Relaxed surfaces of TiNiIr2 (P4/mmm)

Miller indices refer to the conventional cell with roughly a = 3.9 Å, c = 3.7 Å. A slab's termination, or an adsorbate's site, needn't be the most stable one. Unless it was free, the lattice is the bulk crystal's, which may come from another functional.

A (111) slab (8 Ir, 4 Ni and 4 Ti atoms), relaxed in RPBE:
16
Lattice="5.3579 0 0 2.5432 4.7158 0 0 0 21.3096" pbc="T T F"
Ti 0.037 0.022 7.417
Ir 2.732 0.008 7.391
Ir 1.304 2.4 7.391
Ni 4.007 2.392 7.438
Ti 5.357 3.198 9.475
Ni 1.423 0.849 9.577
Ir 4.106 0.838 9.56
Ir 2.686 3.217 9.56
Ir 5.486 1.661 11.75
Ir 4.066 4.04 11.75
Ni 6.749 4.028 11.732
Ti 2.815 1.68 11.835
Ti 0.234 0.14 13.892
Ir 2.898 0.154 13.918
Ir 1.511 2.477 13.918
Ni 4.165 2.486 13.872

A (111) slab with O added as an adsorbate (8 Ir, 4 Ni, 1 O and 4 Ti atoms), relaxed in RPBE with the first 8 atoms held:
17
Lattice="5.3579 0 0 2.5432 4.7158 0 0 0 21.3096" pbc="T T F"
Ir 2.732 0.008 6.141
Ir 1.304 2.4 6.141
Ti 0.037 0.022 6.167
Ni 4.007 2.392 6.188
Ti 5.357 3.198 8.225
Ni 1.423 0.849 8.327
Ir 4.106 0.838 8.31
Ir 2.686 3.217 8.31
Ir 5.489 1.67 10.517
Ir 4.075 4.038 10.517
Ni 6.746 4.027 10.472
Ti 2.822 1.684 10.55
Ni 4.161 2.484 12.593
Ti 0.222 0.132 12.709
Ir 2.802 0.183 12.713
Ir 1.491 2.379 12.713
O 6.819 4.07 13.894

A (111) slab with O added as an adsorbate (8 Ir, 4 Ni, 1 O and 4 Ti atoms), relaxed in RPBE with the first 8 atoms held:
17
Lattice="5.3579 0 0 2.5432 4.7158 0 0 0 21.3096" pbc="T T F"
Ir 2.732 0.008 6.141
Ir 1.304 2.4 6.141
Ti 0.037 0.022 6.167
Ni 4.007 2.392 6.188
Ti 5.357 3.198 8.225
Ni 1.423 0.849 8.327
Ir 4.106 0.838 8.31
Ir 2.686 3.217 8.31
Ir 5.47 1.652 10.496
Ir 4.051 4.03 10.496
Ni 6.723 4.012 10.492
Ti 2.801 1.672 10.557
Ni 4.115 2.456 12.586
Ti 0.24 0.143 12.728
Ir 2.925 0.069 12.688
Ir 1.449 2.542 12.688
O 1.516 0.905 13.977
